Relaxed surfaces of AgCuZnSiS4 (Pc)

Miller indices refer to the conventional cell with roughly a = 6.3 Å, b = 6.5 Å, c = 9.9 Å, beta = 129.2°. A slab's termination, or an adsorbate's site, needn't be the most stable one. Unless it was free, the lattice is the bulk crystal's, which may come from another functional.

A (010) slab with CO added as an adsorbate (4 Ag, 1 C, 4 Cu, 1 O, 16 S, 4 Si and 4 Zn atoms), relaxed in r2SCAN with the first 16 atoms held:
34
Lattice="6.253 0 0 0.0002 7.7233 0 0 0 25.1054" pbc="T T F"
S 3.943 1.748 5.911
S 3.929 5.995 5.882
S 1.063 7.701 6.523
Cu 6.01 5.903 6.632
Zn 6.056 1.862 6.668
Si 3.224 7.7 6.856
Ag 3.174 3.895 7.052
S 0.642 3.914 7.267
Ag 6.248 7.714 8.918
S 3.7 0.064 8.982
Si 0.038 3.901 9.331
S 4.157 3.862 9.459
Cu 3.11 1.95 10.17
S 0.818 2.122 10.224
Zn 3.162 5.842 10.156
S 0.804 5.653 10.268
S 3.926 1.791 12.344
Zn 0.028 1.973 12.444
Cu 6.245 5.807 12.438
S 3.955 6.009 12.37
S 1.024 0 13.159
Si 3.158 0.046 13.291
S 0.585 3.91 13.621
Ag 3.117 3.881 13.615
S 3.744 0.007 15.356
Ag 0.033 0.005 15.561
Si 0.106 3.798 15.74
Zn 2.941 5.652 15.887
S 4.183 3.748 15.961
S 0.801 2.101 16.74
S 0.83 5.568 16.681
Cu 3.076 1.864 16.794
C 3.738 1.396 18.441
O 4.112 1.177 19.488

A (010) slab with CO added as an adsorbate (4 Ag, 1 C, 4 Cu, 1 O, 16 S, 4 Si and 4 Zn atoms), relaxed in r2SCAN with the first 16 atoms held:
34
Lattice="6.253 0 0 0.0002 7.7233 0 0 0 25.1054" pbc="T T F"
S 3.943 1.748 5.911
S 3.929 5.995 5.882
S 1.063 7.701 6.523
Cu 6.01 5.903 6.632
Zn 6.056 1.862 6.668
Si 3.224 7.7 6.856
Ag 3.174 3.895 7.052
S 0.642 3.914 7.267
Ag 6.248 7.714 8.918
S 3.7 0.064 8.982
Si 0.038 3.901 9.331
S 4.157 3.862 9.459
Cu 3.11 1.95 10.17
S 0.818 2.122 10.224
Zn 3.162 5.842 10.156
S 0.804 5.653 10.268
S 3.932 1.779 12.329
Zn 0.032 1.98 12.45
Cu 6.24 5.809 12.435
S 3.948 5.98 12.379
S 1.029 7.722 13.154
Si 3.164 0.029 13.271
S 0.579 3.927 13.632
Ag 3.119 3.852 13.652
S 3.778 0.086 15.328
Ag 0.062 0.067 15.554
Si 0.103 3.86 15.75
Cu 2.886 2.068 15.953
S 4.19 3.868 16.027
Zn 3.033 5.839 16.291
S 0.817 2.164 16.745
S 0.797 5.636 16.716
C 3.785 6.232 18.367
O 4.119 6.179 19.437

A (010) slab (4 Ag, 4 Cu, 16 S, 4 Si and 4 Zn atoms), relaxed in HSE06+D4 with the first 16 atoms held:
32
Lattice="6.253 0 0 0.0002 7.7233 0 0 0 25.1054" pbc="T T F"
S 3.943 1.748 5.911
S 3.929 5.995 5.882
S 1.063 7.701 6.523
Cu 6.01 5.903 6.632
Zn 6.056 1.862 6.668
Si 3.224 7.7 6.856
Ag 3.174 3.895 7.052
S 0.642 3.914 7.267
Ag 6.248 7.714 8.918
S 3.7 0.064 8.982
Si 0.038 3.901 9.331
S 4.157 3.862 9.459
Cu 3.11 1.95 10.17
S 0.818 2.122 10.224
Zn 3.162 5.842 10.156
S 0.804 5.653 10.268
S 3.939 1.784 12.334
Zn 0.037 1.979 12.437
Cu 6.231 5.817 12.431
S 3.934 5.991 12.37
S 1.049 0.01 13.117
Si 3.168 0.04 13.25
S 0.586 3.918 13.593
Ag 3.122 3.851 13.615
S 3.77 0.04 15.296
Ag 0.037 0.032 15.491
Si 0.085 3.837 15.691
Cu 2.87 2.031 15.942
Zn 2.921 5.723 15.901
S 4.188 3.843 16
S 0.795 5.605 16.63
S 0.767 2.136 16.667

A (010) slab with CO added as an adsorbate (4 Ag, 1 C, 4 Cu, 1 O, 16 S, 4 Si and 4 Zn atoms), relaxed in HSE06+D4 with the first 16 atoms held:
34
Lattice="6.253 0 0 0.0002 7.7233 0 0 0 25.1054" pbc="T T F"
S 3.943 1.748 5.911
S 3.929 5.995 5.882
S 1.063 7.701 6.523
Cu 6.01 5.903 6.632
Zn 6.056 1.862 6.668
Si 3.224 7.7 6.856
Ag 3.174 3.895 7.052
S 0.642 3.914 7.267
Ag 6.248 7.714 8.918
S 3.7 0.064 8.982
Si 0.038 3.901 9.331
S 4.157 3.862 9.459
Cu 3.11 1.95 10.17
S 0.818 2.122 10.224
Zn 3.162 5.842 10.156
S 0.804 5.653 10.268
S 3.943 1.775 12.334
Zn 0.033 1.972 12.433
Cu 6.236 5.81 12.435
S 3.939 6.005 12.363
S 1.044 0.008 13.124
Si 3.164 0.044 13.264
Ag 3.111 3.851 13.545
S 0.596 3.903 13.594
S 3.747 0.009 15.312
Ag 0.026 0.011 15.488
Si 0.096 3.804 15.686
S 4.184 3.763 15.877
Zn 2.94 5.663 15.855
S 0.815 5.571 16.621
Cu 3.052 1.889 16.708
S 0.767 2.108 16.685
C 3.782 1.406 18.369
O 4.19 1.178 19.392
